Relaxed point defects in BeGeAs2 (I-42d)

Each is one defect in a periodic cell, named by the atoms that it adds and removes. Nearby atoms may have rearranged, and its site needn't be the most stable one. Unless it was free, the lattice is the bulk crystal's, which may come from another functional.

One interstitial H atom (As24Be12Ge12H, charge +1), loosely relaxed in r2SCAN+rVV10:
49
Lattice="2.6919 -8.0756 -5.4077 2.6919 8.0756 -5.4077 8.0756 -2.6919 5.4077" pbc="T T T"
Be 5.371 -2.696 -8.162
Ge 8.165 -0.088 -8.106
Be 5.16 2.864 -7.988
As 4.024 -3.88 -6.803
As 6.705 -1.51 -6.792
As 3.986 1.468 -6.769
Ge 5.457 -5.337 -5.516
Be 8.068 -2.693 -5.456
Ge 5.385 0.007 -5.436
Ge 5.346 5.415 -5.411
As 4.064 -6.897 -4.238
As 6.882 -4.025 -4.073
As 12.236 -4.042 -4.078
As 3.869 -1.341 -4.101
As 9.244 -1.345 -4.094
As 6.885 1.352 -4.096
As 3.861 4.03 -4.092
H 3.792 -5.867 -3.131
Be 8.075 -5.392 -2.752
Be 2.684 0.009 -2.756
Ge 5.394 2.706 -2.765
Ge 5.363 -2.675 -2.75
Ge 10.729 -2.699 -2.749
Be 8.066 0 -2.749
As 9.383 -9.547 -1.394
As 6.724 -6.561 -1.39
As 9.398 -4.195 -1.383
As 4.013 -4.147 -1.352
As 1.333 -1.161 -1.38
As 6.726 -1.194 -1.394
As 4.06 1.192 -1.423
As 9.4 1.197 -1.386
As 6.722 4.195 -1.388
Be 5.365 -5.389 -0.053
Be 10.768 -5.374 -0.054
Be 5.389 0 -0.058
Be 10.655 5.362 -0.069
Ge 8.048 -8.065 -0.025
Ge 8.064 -2.687 -0.036
Be 10.735 0.003 -0.038
Ge 8.056 2.693 -0.04
As 9.544 -6.687 1.301
As 6.563 -4.044 1.303
As 4.237 -1.376 1.305
As 9.556 -1.339 1.323
As 6.561 1.344 1.309
Ge 8.043 -5.362 2.676
Be 5.391 -2.721 2.661
Ge 8.059 0.007 2.657

One interstitial H atom (As64Be32Ge32H, charge -1), relaxed in r2SCAN+rVV10:
129
Lattice="10.7675 10.7675 0 -10.7675 10.7675 0 0 10.7675 10.8154" pbc="T T T"
Ge 2.707 13.466 0.001
Ge 8.055 13.453 0.001
H -0.021 18.781 0.303
As -1.041 20.064 1.233
As -1.191 4.037 1.328
As -6.563 9.422 1.342
As -1.188 9.425 1.328
As 4.191 9.425 1.326
As -6.57 14.805 1.328
As -1.189 14.804 1.327
As 1.051 17.607 1.262
As -4.193 6.729 1.357
As 1.195 6.73 1.354
As -9.582 12.117 1.36
As -4.195 12.115 1.356
As 1.193 12.121 1.351
As 6.557 12.115 1.371
As 4.212 14.802 1.352
As -4.207 17.497 1.356
Ge 8.137 10.715 2.592
Ge 2.664 16.211 2.612
Be -0.009 2.703 2.703
Be -5.382 8.085 2.706
Be 0.001 8.089 2.692
Be 5.386 8.098 2.698
Ge -2.688 10.767 2.695
Ge 2.694 10.769 2.692
Be -5.383 13.474 2.697
Be 0.012 13.484 2.698
Be 5.387 13.474 2.697
Ge -8.07 16.144 2.695
Ge 8.075 16.14 2.695
Ge -2.687 16.156 2.689
Ge 2.69 21.526 2.697
Be 0.003 18.858 2.793
As -1.345 6.883 4.043
As -4.037 9.268 4.048
As 1.346 9.267 4.043
As -6.73 12.268 4.047
As -1.338 12.275 4.042
As 4.041 12.27 4.048
As -9.423 14.646 4.045
As -4.033 14.653 4.044
As 1.38 14.662 4.018
As 4.045 17.629 4.037
As -6.728 17.657 4.044
As -4.017 20.047 4.016
As -1.359 23.017 4.027
As 6.732 14.644 4.056
As -1.354 17.645 4.079
As 1.362 20.035 4.085
Ge 0.003 5.383 5.399
Be -2.69 8.09 5.396
Be 2.695 8.092 5.395
Ge -5.383 10.769 5.402
Ge 0.001 10.767 5.4
Ge 5.402 10.755 5.375
Be -8.073 13.475 5.399
Be -2.684 13.478 5.396
Be 2.693 13.487 5.388
Be 8.091 13.459 5.386
Ge -5.384 16.15 5.397
Ge 0.017 16.125 5.386
Ge 5.383 16.155 5.398
Be 2.721 18.844 5.4
Be -2.708 18.869 5.397
Ge -0.008 21.544 5.399
As -3.877 12.122 6.738
As 1.508 12.127 6.727
As -9.266 17.508 6.74
As -3.888 17.506 6.741
As 1.504 17.493 6.732
As 6.887 17.5 6.739
As -6.869 20.192 6.747
As -3.874 22.877 6.731
As 1.5 22.888 6.74
As -1.5 25.565 6.75
As -1.509 9.428 6.757
As -6.887 14.811 6.764
As -1.493 14.807 6.763
As 3.887 14.807 6.765
As -1.498 20.189 6.764
As 3.881 20.192 6.76
Ge -0.003 8.084 8.106
Be -2.696 10.781 8.106
Be 2.712 10.792 8.067
Ge -0.002 13.447 8.106
Ge 5.39 13.448 8.096
Ge -5.382 13.459 8.101
Be -8.077 16.173 8.106
Be -2.692 16.165 8.095
Be 2.69 16.163 8.101
Be 8.059 16.152 8.067
Ge -5.391 18.837 8.112
Ge 0.006 18.834 8.1
Ge 5.387 18.847 8.104
Be -2.689 21.548 8.102
Be 2.692 21.552 8.098
Ge 0.004 24.231 8.105
As -4.034 14.965 9.448
As -9.388 20.384 9.407
As -4.038 25.727 9.446
As -1.38 28.086 9.402
As -1.353 11.955 9.467
As 1.348 14.953 9.455
As -6.737 17.341 9.473
As -1.345 17.336 9.453
As 4.042 17.336 9.45
As -4.037 20.345 9.456
As 1.348 20.345 9.451
As 6.727 20.347 9.464
As -6.727 22.721 9.45
As -1.345 22.727 9.454
As 4.033 22.728 9.451
As 1.349 25.734 9.463
Be 0.039 10.796 10.777
Be -5.383 16.152 10.811
Be 0.004 16.162 10.806
Be 5.387 16.161 10.804
Ge -2.692 18.837 10.805
Ge 2.693 18.836 10.797
Ge 8.073 18.813 10.79
Ge -8.084 18.874 10.799
Be -5.383 21.548 10.81
Be 0.005 21.553 10.804
Be 5.381 21.563 10.807
Ge -8.077 24.216 10.81
Ge -2.696 24.223 10.805
Be -0.043 26.924 10.77
